Relaxed structures: P42/m La2Pd2O5(110) on P42/mnm NiF2(101)

1 cell of La2Pd2O5(110) on 2 of NiF2(101), with [001] along [10-1]; the film is strained by −1.3% and −2.2% in the plane and +1.9% along its normal. The learned potential PET-MAD placed the film on the substrate, for up to three pairs of terminations. DFT then relaxed up to 6 Å on each side of the interface, with the rest of the substrate held and the rest of the film rigid, and the same atoms of each slab alone.

The interface (64 F, 20 La, 32 Ni, 50 O and 20 Pd atoms), relaxed in r2SCAN+rVV10:
186
Lattice="0 5.5389 0 -9.2369 0 0 0 0 57.6" pbc="T T F"
F -8.3 2.299 7.004
F -3.682 2.299 7.004
F -7.867 5.069 7.005
F -3.249 5.069 7.005
Ni -9.104 0.77 7.783
Ni -4.485 0.77 7.783
Ni -7.061 3.539 7.781
Ni -2.443 3.539 7.781
F -6.015 1.9 8.442
F -1.397 1.9 8.442
F -5.53 4.668 8.441
F -0.912 4.668 8.441
F -8.321 0.633 9.567
F -3.703 0.633 9.567
F -7.844 3.404 9.565
F -3.226 3.404 9.565
Ni -6.904 1.803 10.266
Ni -2.285 1.803 10.266
Ni -4.643 4.572 10.267
Ni -0.024 4.572 10.267
F -6.019 0.203 11.032
F -1.4 0.203 11.032
F -5.528 2.971 11.032
F -0.909 2.971 11.032
F -7.839 1.735 12.029
F -3.22 1.735 12.029
F -8.326 4.505 12.029
F -3.707 4.505 12.029
Ni -6.928 0.132 12.801
Ni -2.309 0.132 12.801
Ni -4.618 2.901 12.801
Ni 0 2.901 12.801
F -5.529 1.298 13.573
F -0.911 1.298 13.573
F -6.017 4.067 13.573
F -1.398 4.067 13.573
F -7.839 0.047 14.579
F -3.22 0.047 14.579
F -8.326 2.817 14.579
F -3.707 2.817 14.579
Ni -4.618 1.213 15.351
Ni 0 1.213 15.351
Ni -6.928 3.983 15.351
Ni -2.309 3.983 15.351
F -6.017 2.379 16.122
F -1.398 2.379 16.122
F -5.529 5.149 16.122
F -0.911 5.149 16.122
F -8.326 1.129 17.128
F -3.707 1.129 17.128
F -7.839 3.898 17.128
F -3.22 3.898 17.128
Ni -6.928 2.295 17.9
Ni -2.309 2.295 17.9
Ni -4.618 5.064 17.9
Ni 0 5.064 17.9
F -6.017 0.691 18.672
F -1.398 0.691 18.672
F -5.529 3.461 18.672
F -0.911 3.461 18.672
F -7.839 2.21 19.678
F -3.22 2.21 19.678
F -8.326 4.98 19.678
F -3.707 4.98 19.678
Ni -6.928 0.607 20.45
Ni -2.309 0.607 20.45
Ni -4.618 3.376 20.45
Ni 0 3.376 20.45
F -5.496 1.745 21.231
F -0.942 1.803 21.213
F -1.418 4.526 21.224
F -6.008 4.553 21.239
F -3.215 0.486 22.239
F -7.858 0.562 22.217
F -3.687 3.245 22.236
F -8.336 3.355 22.244
Ni -0.043 1.752 22.96
Ni -2.338 4.42 23.027
Ni -6.907 4.528 23.018
Ni -4.565 1.643 23.056
F -5.988 2.877 23.631
F -0.944 0.112 23.659
F -5.502 0.094 23.863
F -1.391 2.889 23.881
F -8.289 1.532 24.646
F -7.854 4.264 24.828
F -3.724 1.651 24.924
F -3.173 4.434 24.862
Ni -6.787 2.552 25.337
Ni -0.067 5.525 25.36
Ni -2.326 2.875 25.77
Ni -4.527 5.499 25.843
F -5.661 3.868 26.196
F -6.425 0.936 26.267
F -1.052 1.357 26.296
F -0.689 4.09 26.49
O -3.408 0.182 27.497
O -3.134 2.898 27.561
La -7.601 4.397 27.891
Pd -4.595 1.615 28.179
La -1.432 1.568 28.734
O -5.974 0.246 28.786
O -5.986 2.989 28.778
Pd -2.957 4.361 28.942
O -8.794 0.189 29.369
O -8.809 2.988 29.367
Pd -5.502 4.386 30.145
O -2.428 0.162 30.444
La -7.14 1.612 30.377
O -2.384 3.041 30.441
Pd -3.772 1.614 30.939
La -0.361 4.356 31.163
O -5.163 0.282 31.53
O -5.169 2.946 31.526
O -7.934 0.23 32.429
O -7.936 2.971 32.435
La -3.485 4.374 32.613
Pd -0.073 1.597 32.978
O -1.46 0.159 33.366
O -1.465 3.016 33.374
La -5.991 1.612 33.578
Pd -7.539 4.373 33.877
O -4.262 0.214 34.345
O -4.26 2.997 34.35
Pd -0.976 4.368 34.814
La -2.533 1.595 35.117
O -7.059 0.187 35.32
O -7.058 3.044 35.328
Pd -8.449 1.607 35.715
La -4.984 4.373 36.112
O -0.599 0.245 36.252
O -0.61 2.958 36.257
O -3.29 0.247 37.251
O -3.303 2.959 37.256
La -8.155 4.373 37.395
Pd -4.691 1.597 37.791
O -6.078 0.159 38.179
O -6.084 3.016 38.188
La -1.373 1.612 38.391
Pd -2.92 4.373 38.69
O -8.88 0.214 39.158
O -8.879 2.997 39.163
Pd -5.594 4.368 39.627
La -7.151 1.595 39.93
O -2.441 0.187 40.133
O -2.44 3.044 40.141
Pd -3.83 1.607 40.529
La -0.365 4.373 40.925
O -5.218 0.245 41.065
O -5.228 2.958 41.07
O -7.909 0.247 42.064
O -7.921 2.959 42.07
La -3.537 4.373 42.209
Pd -0.073 1.597 42.604
O -1.46 0.159 42.992
O -1.465 3.016 43.001
La -5.991 1.612 43.204
Pd -7.539 4.373 43.503
O -4.262 0.214 43.972
O -4.26 2.997 43.976
Pd -0.976 4.368 44.44
La -2.533 1.595 44.743
O -7.059 0.187 44.946
O -7.058 3.044 44.954
Pd -8.449 1.607 45.342
La -5.009 4.378 45.71
O -0.593 0.239 45.889
O -0.594 2.969 45.894
O -3.304 0.255 46.85
O -3.303 2.965 46.851
La -8.164 4.372 47.059
Pd -4.727 1.61 47.322
O -6.13 0.194 47.727
O -6.136 3.021 47.728
La -1.41 1.608 47.98
Pd -2.966 4.38 48.276
O -8.96 0.194 48.973
O -8.961 3.019 48.971
Pd -5.613 4.375 49.204
La -7.002 1.603 49.511
O -2.5 0.229 49.703
O -2.501 2.988 49.701
Pd -3.974 1.606 50.146
La -0.819 4.377 50.38
O -5.367 0.25 50.577
O -5.365 2.962 50.572

The strained slab of P42/m La2Pd2O5(110) alone (20 La, 50 O and 20 Pd atoms), relaxed in r2SCAN+rVV10:
90
Lattice="0 5.5389 0 -9.2369 0 0 0 0 35.84" pbc="T T F"
O -3.126 0.249 6.518
O -3.125 2.935 6.518
La -7.672 4.361 6.696
Pd -4.54 1.592 6.939
O -6.001 0.208 7.385
O -6 2.976 7.386
La -1.501 1.592 7.581
Pd -2.885 4.362 7.89
O -8.773 0.18 8.104
O -8.772 3.001 8.103
Pd -5.513 4.362 8.798
La -7.08 1.591 9.09
O -2.359 0.181 9.36
O -2.358 3.005 9.36
Pd -3.768 1.593 9.75
La -0.332 4.361 9.99
O -5.191 0.244 10.229
O -5.192 2.942 10.229
O -7.908 0.23 11.182
O -7.912 2.954 11.187
La -3.489 4.362 11.366
Pd -0.057 1.589 11.735
O -1.444 0.151 12.124
O -1.449 3.007 12.132
La -5.975 1.603 12.336
Pd -7.523 4.365 12.634
O -4.246 0.206 13.103
O -4.244 2.988 13.107
Pd -0.96 4.359 13.572
La -2.517 1.586 13.875
O -7.043 0.178 14.077
O -7.042 3.035 14.085
Pd -8.433 1.599 14.473
La -4.968 4.364 14.869
O -0.583 0.236 15.009
O -0.594 2.949 15.014
O -3.274 0.239 16.009
O -3.287 2.95 16.014
La -8.14 4.365 16.153
Pd -4.675 1.589 16.548
O -6.062 0.151 16.937
O -6.068 3.007 16.945
La -1.357 1.603 17.149
Pd -2.904 4.365 17.448
O -8.864 0.206 17.916
O -8.863 2.988 17.92
Pd -5.578 4.359 18.385
La -7.135 1.586 18.688
O -2.425 0.178 18.89
O -2.424 3.035 18.898
Pd -3.814 1.599 19.286
La -0.349 4.364 19.682
O -5.202 0.236 19.822
O -5.212 2.949 19.828
O -7.893 0.239 20.822
O -7.905 2.95 20.827
La -3.521 4.365 20.966
Pd -0.057 1.589 21.362
O -1.444 0.151 21.75
O -1.449 3.007 21.758
La -5.975 1.603 21.962
Pd -7.523 4.365 22.261
O -4.246 0.206 22.729
O -4.244 2.988 22.733
Pd -0.96 4.359 23.198
La -2.517 1.586 23.501
O -7.043 0.178 23.703
O -7.042 3.035 23.712
Pd -8.433 1.599 24.099
La -4.993 4.369 24.468
O -0.577 0.23 24.647
O -0.578 2.96 24.651
O -3.288 0.246 25.608
O -3.287 2.956 25.609
La -8.148 4.363 25.817
Pd -4.712 1.602 26.079
O -6.114 0.185 26.485
O -6.121 3.012 26.486
La -1.394 1.599 26.738
Pd -2.95 4.371 27.033
O -8.944 0.186 27.731
O -8.945 3.011 27.728
Pd -5.597 4.367 27.962
La -6.986 1.595 28.268
O -2.484 0.22 28.461
O -2.485 2.979 28.458
Pd -3.959 1.597 28.904
La -0.803 4.368 29.138
O -5.351 0.241 29.335
O -5.349 2.953 29.33

The interface (64 F, 20 La, 32 Ni, 50 O and 20 Pd atoms), relaxed in r2SCAN+rVV10:
186
Lattice="0 5.5389 0 -9.2369 0 0 0 0 60.48" pbc="T T F"
F -8.3 2.299 7.502
F -3.682 2.299 7.502
F -7.867 5.069 7.504
F -3.249 5.069 7.504
Ni -9.104 0.77 8.282
Ni -4.485 0.77 8.282
Ni -7.061 3.539 8.279
Ni -2.443 3.539 8.279
F -6.015 1.9 8.94
F -1.397 1.9 8.94
F -5.53 4.668 8.939
F -0.912 4.668 8.939
F -8.321 0.633 10.065
F -3.703 0.633 10.065
F -7.844 3.404 10.063
F -3.226 3.404 10.063
Ni -6.904 1.803 10.764
Ni -2.285 1.803 10.764
Ni -4.643 4.572 10.765
Ni -0.024 4.572 10.765
F -6.019 0.203 11.53
F -1.4 0.203 11.53
F -5.528 2.971 11.53
F -0.909 2.971 11.53
F -7.839 1.735 12.527
F -3.22 1.735 12.527
F -8.326 4.505 12.527
F -3.707 4.505 12.527
Ni -6.928 0.132 13.299
Ni -2.309 0.132 13.299
Ni -4.618 2.901 13.299
Ni 0 2.901 13.299
F -5.529 1.298 14.071
F -0.911 1.298 14.071
F -6.017 4.067 14.071
F -1.398 4.067 14.071
F -7.839 0.047 15.077
F -3.22 0.047 15.077
F -8.326 2.817 15.077
F -3.707 2.817 15.077
Ni -4.618 1.213 15.849
Ni 0 1.213 15.849
Ni -6.928 3.983 15.849
Ni -2.309 3.983 15.849
F -6.017 2.379 16.621
F -1.398 2.379 16.621
F -5.529 5.149 16.621
F -0.911 5.149 16.621
F -8.326 1.129 17.627
F -3.707 1.129 17.627
F -7.839 3.898 17.627
F -3.22 3.898 17.627
Ni -6.928 2.295 18.399
Ni -2.309 2.295 18.399
Ni -4.618 5.064 18.399
Ni 0 5.064 18.399
F -6.017 0.691 19.17
F -1.398 0.691 19.17
F -5.529 3.461 19.17
F -0.911 3.461 19.17
F -7.839 2.21 20.176
F -3.22 2.21 20.176
F -8.326 4.98 20.176
F -3.707 4.98 20.176
Ni -6.928 0.607 20.948
Ni -2.309 0.607 20.948
Ni -4.618 3.376 20.948
Ni 0 3.376 20.948
F -5.497 1.751 21.729
F -0.917 1.775 21.707
F -6.021 4.54 21.701
F -1.419 4.53 21.734
F -7.844 0.541 22.719
F -8.339 3.302 22.73
F -3.715 3.299 22.745
F -3.199 0.527 22.757
Ni -4.577 1.693 23.543
Ni -0.022 1.692 23.481
Ni -2.339 4.443 23.543
Ni -6.927 4.481 23.476
F -5.514 0.099 24.242
F -0.936 0.08 24.229
F -5.999 2.873 24.188
F -1.419 2.838 24.283
F -7.877 4.379 25.242
F -8.374 1.565 25.264
F -3.171 4.352 25.429
F -3.703 1.627 25.461
Ni -6.977 2.74 25.917
Ni -0.098 5.497 26.005
Ni -4.668 5.499 26.085
Ni -2.129 2.745 26.162
F -5.651 3.937 26.735
F -6.091 1.191 26.759
F -1.287 1.172 26.878
F -0.77 3.931 26.865
La -4.955 2.455 28.66
O -3.107 1.11 29.288
O -3.093 3.816 29.254
Pd -4.419 5.229 29.84
O -5.82 1.077 30.301
O -5.821 3.835 30.285
La -1.201 5.233 30.415
Pd -2.776 2.469 30.758
O -8.825 1.038 31.179
O -8.821 3.89 31.198
Pd -5.433 2.463 31.745
La -7.133 5.231 31.888
O -2.326 1.108 32.182
O -2.322 3.835 32.177
Pd -3.723 5.238 32.585
La -0.226 2.462 32.842
O -5.113 1.044 33.14
O -5.112 3.89 33.136
O -7.837 1.046 34.119
O -7.833 3.885 34.116
La -3.404 2.467 34.267
Pd -0.001 5.232 34.638
O -1.394 1.112 35.035
O -1.388 3.794 35.026
La -5.92 5.247 35.238
Pd -7.467 2.469 35.537
O -4.188 1.093 36.01
O -4.19 3.849 36.006
Pd -0.904 2.463 36.474
La -2.461 5.229 36.778
O -6.987 1.139 36.988
O -6.987 3.822 36.98
Pd -8.377 5.242 37.376
La -4.912 2.468 37.772
O -0.538 1.054 37.917
O -0.527 3.879 37.912
O -3.231 1.054 38.917
O -3.219 3.882 38.911
La -8.084 2.469 39.056
Pd -4.62 5.232 39.451
O -6.012 1.112 39.848
O -6.007 3.794 39.839
La -1.301 5.247 40.052
Pd -2.849 2.469 40.35
O -8.807 1.093 40.823
O -8.808 3.849 40.819
Pd -5.523 2.463 41.287
La -7.079 5.229 41.591
O -2.368 1.139 41.801
O -2.369 3.822 41.793
Pd -3.759 5.242 42.189
La -0.294 2.468 42.585
O -5.157 1.054 42.73
O -5.146 3.879 42.725
O -7.85 1.054 43.73
O -7.837 3.882 43.725
La -3.465 2.469 43.869
Pd -0.001 5.232 44.264
O -1.394 1.112 44.661
O -1.388 3.794 44.653
La -5.92 5.247 44.865
Pd -7.467 2.469 45.163
O -4.188 1.093 45.636
O -4.19 3.849 45.632
Pd -0.904 2.463 46.1
La -2.461 5.229 46.404
O -6.987 1.139 46.614
O -6.987 3.822 46.606
Pd -8.377 5.242 47.002
La -4.965 2.473 47.375
O -0.541 1.051 47.53
O -0.541 3.886 47.524
O -3.237 1.063 48.512
O -3.239 3.889 48.512
La -8.162 2.47 48.775
Pd -4.628 5.246 49.049
O -6.031 1.121 49.448
O -6.026 3.828 49.447
La -1.235 5.245 49.73
Pd -2.9 2.476 49.904
O -8.802 3.894 50.446
O -8.804 1.057 50.451
Pd -5.575 2.474 50.873
La -7.178 5.242 51.148
O -2.527 1.11 51.393
O -2.529 3.841 51.396
Pd -3.915 5.245 51.848
O -5.235 1.132 52.384
O -5.234 3.817 52.385
La -3.438 2.472 52.949

The strained slab of P42/m La2Pd2O5(110) alone (20 La, 50 O and 20 Pd atoms), relaxed in r2SCAN+rVV10:
90
Lattice="0 5.5389 0 -9.2369 0 0 0 0 38.4" pbc="T T F"
La -4.869 2.464 7.049
O -3.092 1.115 7.655
O -3.092 3.814 7.654
Pd -4.42 5.234 8.2
O -5.817 1.102 8.595
O -5.817 3.828 8.594
La -1.195 5.234 8.899
Pd -2.756 2.465 9.161
O -8.804 1.039 9.592
O -8.805 3.887 9.592
Pd -5.434 2.465 10.086
La -7.116 5.232 10.281
O -2.319 1.11 10.586
O -2.319 3.82 10.586
Pd -3.725 5.234 10.961
La -0.202 2.464 11.281
O -5.114 1.05 11.487
O -5.113 3.881 11.487
O -7.816 1.04 12.492
O -7.813 3.89 12.486
La -3.399 2.465 12.664
Pd -9.227 5.231 13.019
O -1.383 1.111 13.416
O -1.377 3.793 13.407
La -5.908 5.245 13.619
Pd -7.456 2.468 13.918
O -4.177 1.091 14.391
O -4.179 3.848 14.387
Pd -0.893 2.462 14.855
La -2.45 5.228 15.159
O -6.975 1.138 15.369
O -6.976 3.821 15.361
Pd -8.366 5.24 15.757
La -4.901 2.467 16.153
O -0.527 1.052 16.298
O -0.516 3.878 16.293
O -3.22 1.053 17.298
O -3.208 3.881 17.292
La -8.073 2.468 17.437
Pd -4.609 5.231 17.832
O -6.001 1.111 18.229
O -5.996 3.793 18.22
La -1.29 5.245 18.433
Pd -2.838 2.468 18.731
O -8.796 1.091 19.204
O -8.797 3.848 19.2
Pd -5.511 2.462 19.668
La -7.068 5.228 19.972
O -2.357 1.138 20.182
O -2.358 3.821 20.174
Pd -3.748 5.24 20.57
La -0.282 2.467 20.966
O -5.146 1.052 21.111
O -5.135 3.878 21.106
O -7.839 1.053 22.111
O -7.826 3.881 22.105
La -3.454 2.468 22.25
Pd -9.227 5.231 22.645
O -1.383 1.111 23.042
O -1.377 3.793 23.033
La -5.908 5.245 23.246
Pd -7.456 2.468 23.544
O -4.177 1.091 24.017
O -4.179 3.848 24.013
Pd -0.893 2.462 24.482
La -2.45 5.228 24.785
O -6.975 1.138 24.995
O -6.976 3.821 24.987
Pd -8.366 5.24 25.383
La -4.953 2.472 25.756
O -0.53 1.05 25.911
O -0.529 3.885 25.904
O -3.226 1.061 26.893
O -3.228 3.888 26.893
La -8.15 2.469 27.156
Pd -4.617 5.245 27.43
O -6.02 1.12 27.829
O -6.015 3.826 27.828
La -1.224 5.244 28.111
Pd -2.889 2.475 28.285
O -8.793 1.055 28.832
O -8.79 3.892 28.827
Pd -5.564 2.473 29.253
La -7.166 5.241 29.529
O -2.516 1.109 29.774
O -2.518 3.84 29.777
Pd -3.904 5.244 30.229
O -5.224 1.131 30.765
O -5.223 3.816 30.766
La -3.427 2.471 31.33
